MgSc2Te4 (R-3m)

MgSc2Te4 was modelled from MgBi2Te4 (R-3m; itself a constructed crystal) by replacing Bi by Sc.

r2SCAN+D3(BJ): meta-GGA DFT (VASP), gave the structure
G0W0@r2SCAN: many-body GW (VASP), at the r2SCAN+D3(BJ) geometry

Computing times, on virtual CPUs of a shared Intel Xeon server
Method | k-points | One run
r2SCAN+D3(BJ) (VASP) | 6×6×6 | 7 min on 1 CPU
HSE06+D3(BJ) (VASP) | 4×4×4 | 7.3 min on 16 CPUs
G0W0@r2SCAN (VASP) | 4×4×4 | 29 min on 16 CPUs
One run is the wall time to compute the 7-atom cell from scratch, at fixed geometry with those k-points, plus any analysis of its bands, orbitals and charges, which differs between methods.

The G0W0@r2SCAN gap is rough, as its basis and k-mesh aren't fully converged. Spin-orbit coupling is left out of the properties listed below, though the crystal holds Te.

The crystal is trigonal (R-3m). Its primitive cell in JSON:
{"lattice_angstrom": [[2.0699, 3.5852, 0.0], [-2.0699, 3.5852, 0.0], [0.0, -2.3902, 13.5742]], "species": ["Mg", "Te", "Te", "Te", "Te", "Sc", "Sc"], "fractional": [[0.0, 0.0, 0.0], [0.1261, 0.1261, 0.3783], [0.8739, 0.8739, 0.6217], [0.2915, 0.2915, 0.8744], [0.7085, 0.7085, 0.1256], [0.4223, 0.4223, 0.2668], [0.5777, 0.5777, 0.7332]]}

Property | r2SCAN+D3(BJ) | G0W0@r2SCAN
Band gap (eV) | 1.19 | 1.88
Formation energy (eV/atom) | −1.280 | n/a
Volume per atom (Å³) | 28.78 | n/a
Bulk modulus (GPa) | 33 | n/a

In r2SCAN+D3(BJ) the gap is indirect; the valence edge is mainly Te p; the conduction edge is mainly Sc d. In Quantum ESPRESSO, rev-vdW-DF2 gives a band gap of 0.95 eV (while in VASP it gives 0.86 eV). The hybrid DD-r2SCANH in the program VASP has no result, as it needs a permittivity, and no sound one was reached.

At 0 K, the machine-learned potential PET-MAD-S 1.6+D3(BJ) finds no imaginary vibration in a supercell of 28 atoms.